Relaxed point defects in AlWCo6 (Fm-3m)

Each is one defect in a periodic cell, named by the atoms that it adds and removes. Nearby atoms may have rearranged, and its site needn't be the most stable one. Unless it was free, the lattice is the bulk crystal's, which may come from another functional.

One interstitial H atom (Al6Co36HW6, net moment 0.4 μB), relaxed in r2SCAN with the lattice free:
49
Lattice="7.1345 -3.5671 3.5681 -10.7016 10.7016 0 -14.298 7.1053 7.1652" pbc="T T T"
Co 1.76 -0.039 1.795
Co -3.564 1.788 1.777
Co -0.034 1.755 1.795
Co -1.798 3.532 1.803
H -5.386 5.311 1.814
Co -3.549 5.311 1.816
Co -8.908 7.133 1.777
Co -5.385 7.148 1.816
Co -7.165 8.899 1.803
Co 1.748 1.743 3.547
Co 5.328 -1.802 3.597
Co -1.774 1.782 3.562
W -3.59 3.525 3.604
Al -7.136 3.561 3.563
Co -5.351 5.345 3.593
Co -1.797 5.323 3.597
Al -10.693 7.136 3.558
W -7.172 7.107 3.604
Co -8.914 8.922 3.562
Al -14.262 10.705 3.558
W -10.741 10.657 3.587
Co 1.784 -0.032 5.348
Co -0.027 1.779 5.348
Co -3.566 5.348 5.34
Co -5.348 7.13 5.34
Co -5.393 3.523 5.39
Co -10.71 5.332 5.365
Co -7.174 5.303 5.39
Co -8.957 7.105 5.389
Co -10.739 8.876 5.385
Co -16.066 10.688 5.365
Co -12.522 10.66 5.385
Co -14.293 12.441 5.389
Co -8.929 5.339 7.148
Co -12.504 8.895 7.145
Co -16.059 12.469 7.148
Co -1.819 1.742 7.17
Co -5.397 5.3 7.16
W -10.74 7.094 7.172
Co -8.955 8.878 7.17
Al -17.858 10.712 7.154
W -14.304 10.658 7.172
Al -21.388 14.242 7.154
W -17.887 14.213 7.18
Co -5.359 3.546 8.926
Co -7.15 5.337 8.926
Co -10.721 8.9 8.927
Co -12.498 10.678 8.927
Al -7.156 3.54 10.685
